Relaxed point defects in Sr2MgBi2 (Cmc21)

Each is one defect in a periodic cell, named by the atoms that it adds and removes. Nearby atoms may have rearranged, and its site needn't be the most stable one. Unless it was free, the lattice is the bulk crystal's, which may come from another functional.

Sr in place of one Bi atom (Bi19Mg10Sr21, charge -3), loosely relaxed in r2SCAN+rVV10:
50
Lattice="-2.4301 -9.0809 -7.9895 2.4301 -9.0809 7.9895 -9.7204 0 7.9895" pbc="T T T"
Sr -2.377 -9.72 -4.054
Mg -4.048 -7.015 -2.406
Mg -0.81 -7.024 -2.403
Bi -4.892 -10.801 -1.806
Sr -2.245 -12.997 -1.029
Sr -2.521 -9.061 -0.107
Sr -7.078 -8.528 -0.136
Sr -2.467 -5.552 0.37
Mg -2.34 -1.706 1.025
Mg -9.664 -10.728 1.176
Mg -4.915 -10.985 1.285
Mg 0.008 -10.878 1.302
Bi -4.822 -3.135 1.606
Bi -0.006 -3.241 1.702
Bi -9.71 -7.892 2.149
Bi -2.329 -17.044 2.164
Bi -7.337 -12.205 2.229
Bi -0.144 -7.802 2.168
Bi -2.426 -12.243 2.254
Bi -4.782 -7.693 2.255
Sr -4.84 -14.666 2.36
Sr -7.224 -5.373 2.675
Sr 0.034 -14.61 2.836
Sr -2.561 -4.279 3.825
Sr -2.505 -9.368 3.93
Sr -7.401 -9.344 4.024
Sr -4.694 -0.466 3.951
Mg -7.195 -16.434 5.117
Mg -0.086 -7.324 5.257
Mg -4.865 -7.164 5.286
Bi -4.731 -15.14 5.719
Bi -9.692 -15.103 5.754
Sr -2.522 -12.691 5.999
Bi -7.466 -6.057 5.969
Bi 0.006 -10.306 6.069
Sr -9.671 -3.571 6.081
Bi -4.934 -10.239 6.181
Bi -7.215 -1.194 6.157
Bi -9.706 -10.538 6.288
Sr -7.22 -12.871 6.498
Bi -2.405 -6.027 6.506
Sr -5.087 -3.799 6.879
Sr -9.673 -17.635 7.856
Sr -7.415 -8.643 7.91
Sr -2.421 -8.88 7.962
Mg -4.923 -10.831 9.189
Bi -7.281 -12.254 10.066
Bi -4.869 -7.939 10.146
Sr -7.333 -5.45 10.411
Sr -7.323 -9.385 11.891

Sr in place of one Bi atom (Bi19Mg10Sr21, charge +2, atomic moments summing to 0.2 μB), relaxed in r2SCAN+rVV10:
50
Lattice="-2.4301 -9.0809 -7.9895 2.4301 -9.0809 7.9895 -9.7204 0 7.9895" pbc="T T T"
Sr -2.353 -9.823 -4.09
Mg -4.614 -7.324 -2.693
Bi -4.867 -10.572 -1.799
Sr -2.278 -12.911 -1.019
Sr -7.234 -8.666 -0.07
Sr -2.447 -9.057 -0.047
Sr -2.493 -5.565 0.34
Mg -2.386 -1.72 1.05
Mg -9.697 -10.849 1.198
Mg 0.074 -10.811 1.339
Mg -4.906 -10.914 1.381
Bi -0.051 -3.316 1.605
Bi -4.813 -3.18 1.616
Bi -4.774 -7.8 2.132
Bi -7.31 -12.222 2.232
Bi -9.769 -7.957 2.247
Bi -0.111 -7.7 2.166
Bi -2.353 -17.061 2.286
Bi -2.387 -12.192 2.255
Sr 0.03 -14.631 2.385
Sr -7.261 -5.453 2.361
Sr -4.835 -14.623 2.491
Sr -2.469 -4.201 3.797
Sr -4.833 -0.557 3.927
Sr -7.333 -9.396 4.005
Sr -2.439 -9.328 3.952
Mg -7.225 -16.453 5.22
Mg -4.837 -7.235 5.226
Mg -0.047 -7.257 5.274
Mg -10.018 -7.316 5.384
Bi -7.358 -5.975 5.748
Bi -4.786 -15.123 5.941
Bi -9.678 -15.092 6.036
Sr -2.651 -12.61 5.991
Sr -9.563 -3.56 5.978
Bi -0.002 -10.308 6.115
Bi -4.928 -10.173 6.212
Bi -7.225 -1.212 6.197
Bi -9.684 -10.402 6.278
Sr -7.219 -12.759 6.521
Bi -2.447 -5.988 6.455
Sr -5.053 -3.803 6.935
Sr -9.696 -17.791 7.907
Sr -7.354 -8.45 7.912
Sr -2.431 -8.793 8.013
Mg -4.953 -10.804 9.19
Bi -7.283 -12.252 10.127
Bi -4.868 -7.891 10.217
Sr -7.307 -5.38 10.696
Sr -7.323 -9.38 11.906

Sr in place of one Bi atom (Bi19Mg10Sr21, charge -2, atomic moments summing to 0.2 μB), loosely relaxed in r2SCAN+rVV10:
50
Lattice="-2.4301 -9.0809 -7.9895 2.4301 -9.0809 7.9895 -9.7204 0 7.9895" pbc="T T T"
Sr -2.365 -9.729 -4.043
Mg -4.135 -7.079 -2.448
Mg -0.733 -7.055 -2.38
Bi -4.889 -10.788 -1.789
Sr -2.25 -13.001 -1.011
Sr -2.5 -9.084 -0.097
Sr -7.162 -8.567 -0.129
Sr -2.496 -5.552 0.314
Mg -2.336 -1.692 1.031
Mg -9.685 -10.745 1.173
Mg -4.936 -10.939 1.329
Mg 0.026 -10.874 1.302
Bi -4.805 -3.146 1.647
Bi -0.014 -3.249 1.68
Bi -0.135 -7.779 2.147
Bi -2.329 -17.023 2.196
Bi -7.342 -12.213 2.231
Bi -9.74 -7.895 2.182
Bi -4.807 -7.783 2.198
Bi -2.428 -12.213 2.255
Sr -4.841 -14.648 2.383
Sr -7.247 -5.42 2.566
Sr 0.029 -14.577 2.904
Sr -2.468 -4.233 3.801
Sr -2.471 -9.347 3.937
Sr -7.425 -9.363 4.04
Sr -4.699 -0.457 3.962
Mg -7.201 -16.436 5.128
Mg -0.07 -7.307 5.248
Mg -4.862 -7.243 5.299
Bi -9.687 -15.09 5.767
Bi -4.73 -15.144 5.758
Bi -7.41 -6.046 5.89
Sr -2.541 -12.67 5.979
Bi 0.009 -10.296 6.078
Sr -9.65 -3.568 6.059
Bi -4.927 -10.241 6.182
Bi -7.223 -1.192 6.157
Bi -9.705 -10.532 6.289
Sr -7.218 -12.861 6.51
Bi -2.429 -6.032 6.45
Sr -5.079 -3.793 6.888
Sr -9.682 -17.616 7.864
Sr -7.404 -8.613 7.892
Sr -2.412 -8.853 7.972
Mg -4.926 -10.831 9.185
Bi -7.278 -12.258 10.075
Bi -4.861 -7.94 10.151
Sr -7.33 -5.442 10.444
Sr -7.326 -9.381 11.89

Mg in place of one Bi atom (Bi19Mg11Sr20, charge +3), relaxed in r2SCAN+rVV10:
50
Lattice="-2.4301 -9.0809 -7.9895 2.4301 -9.0809 7.9895 -9.7204 0 7.9895" pbc="T T T"
Sr -2.456 -9.913 -4.107
Mg -4.885 -7.497 -2.828
Bi -4.866 -10.309 -1.697
Sr -2.476 -12.76 -1.145
Sr -0.018 -17.87 -0.051
Sr -7.3 -8.626 0.012
Sr -2.538 -8.585 0.013
Mg -0.017 -5.886 0.06
Mg -2.519 -1.815 1.103
Mg -9.704 -10.904 1.152
Mg -0.072 -10.796 1.301
Mg -4.884 -10.812 1.362
Bi -0.051 -3.317 1.561
Bi -4.931 -3.163 1.847
Sr -0.031 -14.596 2.011
Bi -7.294 -12.207 2.075
Bi -2.432 -12.2 2.215
Bi -2.398 -17.06 2.261
Bi -9.842 -7.954 2.282
Bi -4.92 -7.818 2.307
Bi -0.068 -7.766 2.283
Sr -7.371 -5.437 2.486
Sr -4.851 -14.522 2.6
Sr -2.579 -5.289 2.849
Sr -4.884 -0.574 3.943
Sr -7.403 -9.518 4.022
Sr -2.522 -9.435 4.015
Mg -7.239 -16.417 5.293
Mg -10.043 -7.339 5.256
Mg -4.944 -7.315 5.324
Mg -0.06 -7.243 5.392
Sr -9.748 -3.435 5.799
Bi -4.782 -15.058 6.018
Bi -7.478 -5.914 5.995
Bi -2.51 -5.892 6.147
Bi -9.72 -15.037 6.194
Bi -0.068 -10.2 6.157
Bi -7.274 -1.178 6.199
Bi -9.807 -10.304 6.319
Bi -4.928 -10.226 6.285
Sr -2.532 -12.651 6.42
Sr -7.255 -12.71 6.616
Sr -4.935 -3.684 6.701
Sr -7.308 -8.61 7.997
Sr -2.491 -8.612 8.019
Mg -4.925 -10.782 9.286
Bi -7.361 -12.163 10.12
Bi -4.88 -7.81 10.273
Sr -7.225 -5.304 10.851
Sr -7.3 -9.323 11.941

Mg in place of one Bi atom (Bi19Mg11Sr20, charge +5), relaxed in r2SCAN+rVV10:
50
Lattice="-2.4301 -9.0809 -7.9895 2.4301 -9.0809 7.9895 -9.7204 0 7.9895" pbc="T T T"
Sr -2.512 -9.941 -4.128
Mg -5.137 -7.585 -2.838
Bi -4.878 -10.304 -1.703
Sr -2.553 -12.773 -1.118
Sr -0.04 -17.889 -0.034
Sr -7.308 -8.663 0.017
Sr -2.558 -8.644 0.076
Mg -9.711 -10.922 1.144
Mg -2.56 -1.813 1.061
Mg -0.061 -10.784 1.344
Mg -4.895 -10.835 1.36
Bi -0.073 -3.286 1.56
Bi -4.945 -3.203 1.75
Sr -0.038 -14.579 1.908
Bi -7.298 -12.252 2.016
Bi -2.435 -12.165 2.233
Bi -2.416 -17.041 2.299
Bi -9.843 -7.982 2.262
Bi -4.932 -7.81 2.296
Bi -0.071 -7.731 2.268
Sr -7.393 -5.439 2.338
Sr -4.853 -14.511 2.67
Sr -2.596 -5.265 2.857
Sr -4.948 -0.686 3.884
Sr -7.293 -9.644 3.953
Sr -2.521 -9.383 4.019
Mg -9.687 -7.62 5.097
Mg -7.21 -16.406 5.31
Mg -4.952 -7.336 5.295
Mg -0.061 -7.219 5.41
Sr -9.712 -3.346 5.776
Bi -7.555 -5.905 5.951
Bi -4.811 -15.003 6.145
Bi -0.078 -10.189 6.14
Bi -2.546 -5.901 6.128
Bi -7.274 -1.152 6.209
Bi -9.723 -15.018 6.284
Sr -2.593 -12.566 6.324
Bi -9.847 -10.287 6.312
Bi -4.944 -10.191 6.289
Sr -7.256 -12.696 6.668
Sr -4.955 -3.683 6.7
Sr -7.297 -8.621 8.018
Sr -2.506 -8.577 8.035
Mg -9.311 -5.765 8.269
Mg -4.934 -10.777 9.278
Bi -7.369 -12.146 10.139
Bi -4.884 -7.777 10.285
Sr -7.176 -5.239 11.031
Sr -7.299 -9.285 11.939

Mg in place of one Bi atom (Bi19Mg11Sr20, charge -3), relaxed in r2SCAN+rVV10:
50
Lattice="-2.4301 -9.0809 -7.9895 2.4301 -9.0809 7.9895 -9.7204 0 7.9895" pbc="T T T"
Sr -2.429 -9.478 -3.945
Mg -4.647 -7.129 -2.655
Bi -4.879 -10.351 -1.726
Sr -2.433 -12.768 -1.47
Mg -2.416 -5.725 -1.531
Sr -2.436 -8.642 -0.058
Sr -0.012 -17.609 0.005
Sr -7.258 -8.545 -0.024
Mg -0.015 -10.871 1.195
Mg -4.873 -10.838 1.224
Mg -2.423 -1.806 1.224
Mg -9.703 -10.759 1.287
Bi -2.434 -12.247 1.943
Bi -7.289 -12.233 2.03
Bi -4.883 -3.121 2.137
Bi 0.054 -3.101 2.117
Bi -2.413 -16.96 2.234
Bi 0.009 -7.955 2.276
Bi -4.883 -7.909 2.312
Bi -9.717 -7.848 2.266
Sr -2.413 -5.462 2.343
Sr -4.824 -14.505 2.579
Sr -7.327 -5.396 2.727
Sr 0.013 -14.408 3.048
Sr -2.422 -9.615 3.97
Sr -7.341 -9.522 4.017
Sr -4.79 -0.38 4.02
Mg -7.32 -16.437 5.223
Mg -0.006 -7.414 5.25
Mg -4.83 -7.366 5.265
Mg -9.902 -7.135 5.366
Bi -4.911 -15.06 5.908
Bi -9.747 -15.046 5.893
Bi -2.413 -5.949 5.902
Bi -7.235 -6.008 6.068
Bi -9.707 -10.357 6.246
Bi 0.008 -10.384 6.246
Bi -4.844 -10.299 6.269
Bi -7.269 -1.191 6.272
Sr -7.304 -12.8 6.551
Sr -4.849 -3.684 6.552
Sr -2.524 -12.806 6.713
Sr -9.627 -3.673 6.702
Sr -2.391 -8.598 7.946
Sr -7.319 -8.671 7.977
Mg -4.838 -10.803 9.268
Bi -7.278 -12.223 9.912
Bi -4.855 -7.891 10.229
Sr -7.301 -5.446 10.51
Sr -7.293 -9.613 11.98

Mg in place of one Bi atom (Bi19Mg11Sr20, charge +2, atomic moments summing to 0.3 μB), relaxed in r2SCAN+rVV10:
50
Lattice="-2.4301 -9.0809 -7.9895 2.4301 -9.0809 7.9895 -9.7204 0 7.9895" pbc="T T T"
Sr -2.484 -9.876 -4.099
Mg -4.758 -7.372 -2.83
Bi -4.874 -10.317 -1.699
Sr -2.484 -12.758 -1.142
Sr -2.553 -8.458 -0.075
Sr -0.022 -17.865 -0.048
Sr -7.302 -8.628 -0.005
Mg -0.03 -5.904 0.059
Mg -2.515 -1.819 1.096
Mg -9.707 -10.898 1.159
Mg -4.866 -10.802 1.325
Mg -0.093 -10.788 1.296
Bi -0.042 -3.313 1.592
Bi -4.93 -3.157 1.852
Sr -0.06 -14.615 2.134
Bi -7.288 -12.196 2.076
Bi -2.424 -17.077 2.229
Bi -2.443 -12.213 2.221
Bi -9.839 -7.95 2.288
Bi -4.913 -7.823 2.296
Bi -0.062 -7.774 2.306
Sr -7.363 -5.435 2.489
Sr -4.862 -14.531 2.604
Sr -2.571 -5.29 2.851
Sr -7.406 -9.503 4.033
Sr -2.515 -9.45 4.007
Sr -4.851 -0.54 3.964
Mg -7.256 -16.414 5.301
Mg -10.063 -7.29 5.295
Mg -4.924 -7.308 5.31
Mg -0.054 -7.264 5.387
Sr -9.758 -3.471 5.816
Bi -4.813 -15.068 6.005
Bi -7.437 -5.935 5.962
Bi -2.495 -5.914 6.144
Bi -9.73 -15.037 6.193
Bi -0.069 -10.241 6.152
Bi -7.28 -1.192 6.201
Bi -9.822 -10.291 6.319
Bi -4.925 -10.246 6.278
Sr -2.505 -12.72 6.404
Sr -7.269 -12.718 6.625
Sr -4.931 -3.687 6.698
Sr -7.311 -8.606 7.985
Sr -2.493 -8.639 8.01
Mg -4.932 -10.792 9.283
Bi -7.374 -12.175 10.12
Bi -4.888 -7.823 10.273
Sr -7.23 -5.304 10.848
Sr -7.304 -9.35 11.95

Mg in place of one Bi atom (Bi19Mg11Sr20, charge +4, atomic moments summing to 0.3 μB), relaxed in r2SCAN+rVV10:
50
Lattice="-2.4301 -9.0809 -7.9895 2.4301 -9.0809 7.9895 -9.7204 0 7.9895" pbc="T T T"
Sr -2.488 -9.931 -4.12
Mg -5.039 -7.552 -2.826
Bi -4.868 -10.309 -1.697
Sr -2.514 -12.768 -1.123
Sr -0.029 -17.889 -0.04
Sr -7.31 -8.669 0.017
Sr -2.536 -8.568 0.018
Mg -9.711 -10.924 1.148
Mg -2.543 -1.811 1.082
Mg -0.068 -10.785 1.321
Mg -4.876 -10.817 1.365
Bi -0.063 -3.305 1.562
Bi -4.941 -3.184 1.788
Sr -0.034 -14.588 1.956
Bi -7.291 -12.227 2.038
Bi -2.43 -12.187 2.236
Bi -2.415 -17.048 2.284
Bi -9.843 -7.973 2.281
Bi -4.925 -7.818 2.292
Bi -0.062 -7.747 2.275
Sr -7.382 -5.445 2.391
Sr -4.857 -14.51 2.666
Sr -2.59 -5.279 2.838
Sr -4.925 -0.643 3.915
Sr -7.352 -9.586 3.99
Sr -2.517 -9.401 4.012
Mg -9.846 -7.48 5.191
Mg -7.225 -16.417 5.315
Mg -4.947 -7.327 5.297
Mg -0.056 -7.228 5.402
Sr -9.748 -3.403 5.773
Bi -7.504 -5.904 5.96
Bi -4.804 -15.029 6.114
Bi -2.525 -5.896 6.117
Bi -9.72 -15.029 6.249
Bi -0.075 -10.189 6.151
Bi -7.281 -1.178 6.204
Bi -9.822 -10.296 6.315
Bi -4.936 -10.205 6.283
Sr -2.568 -12.598 6.357
Sr -7.26 -12.696 6.652
Sr -4.941 -3.69 6.7
Sr -7.295 -8.605 8.006
Sr -2.504 -8.582 8.023
Mg -9.504 -5.826 8.155
Mg -4.93 -10.778 9.279
Bi -7.366 -12.154 10.13
Bi -4.88 -7.789 10.286
Sr -7.2 -5.267 10.954
Sr -7.298 -9.306 11.943

One interstitial Mg atom (Bi40Mg21Sr40, charge +2), relaxed in r2SCAN+rVV10:
101
Lattice="0 0 -15.979 12.1505 9.0809 -7.9895 12.1505 -9.0809 -7.9895" pbc="T T T"
Bi 21.852 1.249 -29.655
Sr 19.448 -0.504 -27.991
Mg 17.009 1.706 -26.63
Mg 21.881 1.712 -26.632
Bi 19.444 3.092 -25.755
Bi 16.992 -1.251 -25.732
Bi 21.912 -1.251 -25.73
Sr 14.578 -3.7 -25.377
Sr 19.449 0.212 -24.017
Sr 14.567 0.43 -23.99
Mg 16.971 -1.796 -22.739
Mg 12.15 -1.741 -22.667
Sr 19.447 3.402 -22.132
Bi 14.562 -3.17 -21.961
Bi 19.446 -3.145 -22.037
Bi 12.16 5.986 -22.014
Bi 9.725 -3.147 -21.835
Bi 16.989 1.115 -21.771
Bi 21.899 1.116 -21.766
Bi 12.158 1.178 -21.7
Sr 14.56 3.645 -21.467
Sr 9.746 3.69 -21.446
Sr 12.155 -5.41 -21.277
Sr 17.018 -5.374 -21.293
Sr 14.58 -0.496 -19.976
Sr 19.446 -0.497 -20.031
Sr 9.731 -0.42 -19.963
Sr 12.157 8.591 -19.986
Mg 16.999 1.777 -18.864
Mg 21.891 1.78 -18.859
Mg 7.293 1.76 -18.765
Mg 12.158 1.73 -18.735
Bi 19.447 3.306 -18.337
Bi 9.731 3.139 -18.057
Bi 14.58 3.131 -18.065
Bi 4.86 3.154 -18.095
Bi 12.145 -5.92 -17.892
Bi 7.291 -1.151 -17.716
Bi 12.146 -1.177 -17.661
Bi 17.056 -1.107 -17.704
Bi 21.845 -1.1 -17.703
Sr 9.723 -3.611 -17.45
Sr 4.862 -3.609 -17.424
Sr 14.6 -3.625 -17.387
Sr 19.453 -3.612 -17.368
Sr 7.298 5.365 -17.444
Sr 12.167 5.377 -17.37
Sr 16.9 5.348 -17.205
Sr 19.444 0.722 -16.064
Sr 12.168 -8.636 -15.998
Sr 14.608 0.534 -15.994
Sr 4.855 0.6 -16.01
Sr 9.728 0.566 -15.995
Mg 7.281 -1.638 -14.808
Mg 2.449 -1.677 -14.683
Mg 12.155 -1.68 -14.687
Mg 17.057 -1.675 -14.74
Mg 21.84 -1.671 -14.743
Mg 9.777 7.287 -14.74
Bi 14.583 -3.102 -14.011
Bi 19.449 -3.139 -13.985
Bi 4.963 -3.153 -13.882
Bi 9.621 -3.138 -13.914
Bi 12.179 5.907 -13.948
Bi 2.43 1.227 -13.68
Bi 7.288 1.223 -13.69
Bi 12.167 1.224 -13.69
Bi 17.036 1.241 -13.677
Sr 12.163 -5.428 -13.465
Sr 17.003 -5.4 -13.494
Sr 9.718 3.692 -13.344
Sr 14.594 3.67 -13.287
Sr 14.584 -0.49 -11.991
Sr 4.816 -0.395 -11.962
Sr 9.776 -0.398 -11.97
Sr 12.163 8.598 -11.987
Mg 7.31 -3.199 -11.867
Mg 2.411 1.758 -10.676
Mg 7.297 1.792 -10.74
Mg 12.18 1.757 -10.686
Bi 12.159 -5.949 -10.067
Bi 4.872 3.129 -9.915
Bi 9.726 3.139 -9.95
Bi 14.599 3.154 -9.899
Bi 2.441 -1.216 -9.696
Bi 7.302 -1.233 -9.699
Bi 12.144 -1.221 -9.696
Sr 12.15 5.46 -9.411
Sr 9.837 -3.742 -9.183
Sr 12.14 -8.547 -7.996
Sr 4.844 0.446 -7.98
Sr 9.75 0.473 -7.984
Mg 2.431 -1.74 -6.692
Mg 7.302 -1.773 -6.627
Bi 4.863 -3.14 -5.885
Bi 7.297 1.178 -5.767
Bi 2.426 1.183 -5.726
Sr 7.286 -5.384 -5.148
Sr 4.855 -0.425 -3.988
Mg 2.432 1.739 -2.768
Bi 2.453 -1.168 -1.679

One Mg vacancy (Bi40Mg19Sr40, charge -2), relaxed in r2SCAN+rVV10:
99
Lattice="0 0 -15.979 12.1505 9.0809 -7.9895 12.1505 -9.0809 -7.9895" pbc="T T T"
Bi 21.866 1.212 -29.657
Sr 19.433 -0.489 -27.938
Mg 21.864 1.736 -26.683
Mg 16.987 1.688 -26.629
Bi 19.429 3.116 -25.917
Bi 21.878 -1.196 -25.658
Bi 17.008 -1.219 -25.645
Sr 16.994 5.393 -25.358
Sr 14.558 -3.681 -25.278
Sr 12.153 -8.602 -23.934
Sr 14.382 0.24 -23.85
Sr 19.423 0.454 -23.938
Mg 21.885 -1.739 -22.677
Mg 17.004 -1.788 -22.645
Bi 9.72 -3.107 -21.967
Bi 14.584 -3.106 -21.967
Bi 12.153 5.987 -21.96
Bi 19.479 -3.14 -21.92
Bi 16.987 1.181 -21.689
Bi 21.875 1.198 -21.676
Bi 12.151 1.344 -21.591
Sr 12.151 -5.287 -21.384
Sr 9.733 3.668 -21.359
Sr 14.569 3.666 -21.363
Sr 17 -5.379 -21.327
Sr 9.793 -0.505 -20.005
Sr 14.512 -0.502 -20.003
Sr 19.434 -0.469 -19.958
Sr 12.152 8.626 -19.958
Mg 7.314 1.724 -18.725
Mg 16.989 1.727 -18.725
Mg 21.868 1.725 -18.701
Mg 12.151 1.795 -18.702
Bi 12.154 -5.946 -17.972
Bi 4.865 3.126 -17.984
Bi 19.442 3.126 -17.984
Bi 9.703 3.166 -17.921
Bi 14.601 3.167 -17.925
Bi 7.3 -1.192 -17.686
Bi 12.155 -1.179 -17.664
Bi 17.012 -1.191 -17.69
Bi 21.877 -1.199 -17.672
Sr 9.717 -3.667 -17.42
Sr 14.592 -3.666 -17.425
Sr 7.277 5.404 -17.323
Sr 12.153 5.412 -17.332
Sr 17.03 5.408 -17.334
Sr 12.153 -8.586 -15.964
Sr 4.872 0.495 -15.961
Sr 9.717 0.491 -15.97
Sr 14.589 0.491 -15.972
Sr 19.434 0.492 -15.964
Mg 2.437 -1.71 -14.692
Mg 7.292 -1.729 -14.718
Mg 12.154 -1.728 -14.706
Mg 17.016 -1.729 -14.722
Mg 21.872 -1.711 -14.694
Bi 9.713 -3.155 -14.023
Bi 14.594 -3.154 -14.028
Bi 4.861 -3.129 -13.97
Bi 19.445 -3.128 -13.979
Bi 12.153 5.938 -13.937
Bi 2.435 1.212 -13.677
Bi 7.292 1.198 -13.665
Bi 12.153 1.214 -13.722
Bi 17.012 1.196 -13.665
Sr 7.275 -5.42 -13.391
Sr 12.152 -5.391 -13.365
Sr 17.03 -5.421 -13.39
Sr 9.73 3.652 -13.304
Sr 14.575 3.654 -13.302
Sr 4.874 -0.483 -11.96
Sr 9.717 -0.523 -11.991
Sr 14.589 -0.527 -11.99
Sr 12.153 8.601 -11.96
Mg 12.153 1.636 -10.713
Mg 2.441 1.736 -10.703
Mg 7.319 1.689 -10.651
Bi 12.153 -5.974 -9.979
Bi 12.155 -1.273 -9.85
Bi 9.743 3.049 -9.877
Bi 14.566 3.049 -9.873
Bi 4.879 3.114 -9.936
Bi 2.434 -1.195 -9.68
Bi 7.307 -1.219 -9.667
Sr 7.318 5.393 -9.387
Sr 12.154 5.371 -9.362
Sr 9.751 -3.68 -9.301
Sr 4.885 0.453 -7.956
Sr 9.926 0.243 -7.871
Mg 7.304 -1.788 -6.668
Mg 2.421 -1.739 -6.7
Bi 4.826 -3.142 -5.949
Bi 2.428 1.197 -5.697
Bi 7.318 1.181 -5.711
Sr 7.303 -5.378 -5.351
Sr 4.872 -0.474 -3.981
Mg 2.437 1.724 -2.722
Bi 2.437 -1.2 -1.693

One Sr vacancy (Bi40Mg20Sr39, charge -2), relaxed in r2SCAN+rVV10:
99
Lattice="0 0 -15.979 12.1505 9.0809 -7.9895 12.1505 -9.0809 -7.9895" pbc="T T T"
Bi 21.803 1.177 -29.679
Sr 19.45 -0.499 -27.937
Mg 21.832 1.745 -26.757
Mg 17.003 1.727 -26.664
Bi 19.421 3.145 -25.925
Bi 17.013 -1.188 -25.644
Bi 21.885 -1.151 -25.634
Sr 14.584 -3.677 -25.348
Sr 16.99 5.414 -25.343
Sr 14.574 0.477 -23.927
Sr 19.457 0.499 -23.92
Mg 12.143 -1.752 -22.673
Mg 17 -1.743 -22.674
Mg 21.899 -1.685 -22.662
Sr 12.143 -5.655 -21.941
Bi 9.719 -3.155 -21.947
Bi 14.565 -3.154 -21.935
Bi 19.446 -3.114 -21.94
Bi 12.141 5.893 -21.804
Bi 12.138 1.179 -21.652
Bi 17.002 1.186 -21.643
Bi 21.883 1.232 -21.599
Sr 17 -5.433 -21.37
Sr 9.696 3.674 -21.325
Sr 14.585 3.676 -21.326
Sr 9.714 -0.512 -19.955
Sr 12.144 8.698 -20.024
Sr 14.57 -0.502 -19.948
Sr 19.462 -0.468 -19.923
Mg 7.297 1.716 -18.663
Mg 12.139 1.729 -18.676
Mg 16.992 1.718 -18.658
Mg 21.922 1.671 -18.493
Bi 12.143 -5.934 -18.231
Bi 4.867 3.111 -17.914
Bi 9.722 3.137 -17.917
Bi 14.563 3.134 -17.92
Bi 19.422 3.112 -17.908
Bi 7.317 -1.22 -17.669
Bi 12.145 -1.2 -17.654
Bi 16.981 -1.215 -17.664
Bi 21.843 -1.242 -17.678
Sr 9.753 -3.721 -17.353
Sr 14.538 -3.716 -17.361
Sr 12.145 5.476 -17.4
Sr 7.298 5.425 -17.333
Sr 16.987 5.425 -17.341
Sr 12.144 -8.435 -15.977
Sr 4.859 0.417 -15.954
Sr 19.43 0.422 -15.941
Sr 9.713 0.466 -15.947
Sr 14.575 0.469 -15.942
Mg 2.266 -1.622 -14.767
Mg 22.021 -1.615 -14.759
Mg 7.285 -1.764 -14.689
Mg 17.004 -1.757 -14.681
Mg 12.144 -1.748 -14.68
Bi 4.813 -3.11 -13.983
Bi 19.473 -3.105 -13.978
Bi 12.142 5.949 -13.953
Bi 9.722 -3.156 -13.938
Bi 14.566 -3.155 -13.943
Bi 2.484 1.173 -13.708
Bi 7.296 1.182 -13.668
Bi 12.141 1.187 -13.665
Bi 16.984 1.186 -13.66
Sr 9.717 3.686 -13.355
Sr 7.258 -5.401 -13.311
Sr 17.028 -5.4 -13.314
Sr 14.564 3.688 -13.343
Sr 12.144 -5.396 -13.09
Sr 4.832 -0.504 -11.963
Sr 9.711 -0.485 -11.951
Sr 14.573 -0.489 -11.949
Sr 12.142 8.588 -11.861
Mg 2.451 1.748 -10.784
Mg 7.277 1.728 -10.695
Mg 12.142 1.731 -10.69
Bi 4.863 3.147 -9.953
Bi 9.718 3.125 -9.959
Bi 14.564 3.126 -9.948
Bi 12.146 -5.973 -9.72
Bi 2.406 -1.152 -9.658
Bi 7.275 -1.188 -9.674
Bi 12.147 -1.187 -9.673
Sr 9.708 -3.673 -9.382
Sr 7.302 5.416 -9.36
Sr 12.141 5.455 -9.254
Sr 4.828 0.5 -7.952
Sr 9.708 0.477 -7.955
Mg 2.388 -1.685 -6.684
Mg 7.285 -1.747 -6.706
Bi 4.839 -3.116 -5.967
Bi 7.28 1.184 -5.67
Bi 2.403 1.233 -5.623
Sr 7.285 -5.429 -5.38
Sr 4.826 -0.471 -3.946
Mg 2.365 1.667 -2.516
Bi 2.448 -1.249 -1.707
